Relaxed surfaces of Ti3C2O2 (R-3m)

Miller indices refer to the conventional cell with roughly a = 3.0 Å, c = 28.3 Å. A slab's termination, or an adsorbate's site, needn't be the most stable one. Unless it was free, the lattice is the bulk crystal's, which may come from another functional.

A (0001) slab (4 C, 4 O and 6 Ti atoms), relaxed in r2SCAN:
14
Lattice="3.0284 0 0 -1.5142 2.6227 0 0 0 31.3886" pbc="T T F"
O 0 0 7.354
Ti 0 1.748 8.245
C 1.514 0.874 9.558
Ti 0 0 10.813
C 0 1.748 12.067
Ti 1.514 0.874 13.38
O 0 0 14.272
O 0 1.748 17.117
Ti 1.514 0.874 18.008
C 0 0 19.322
Ti 0 1.748 20.576
C 1.514 0.874 21.83
Ti 0 0 23.144
O 0 1.748 24.035
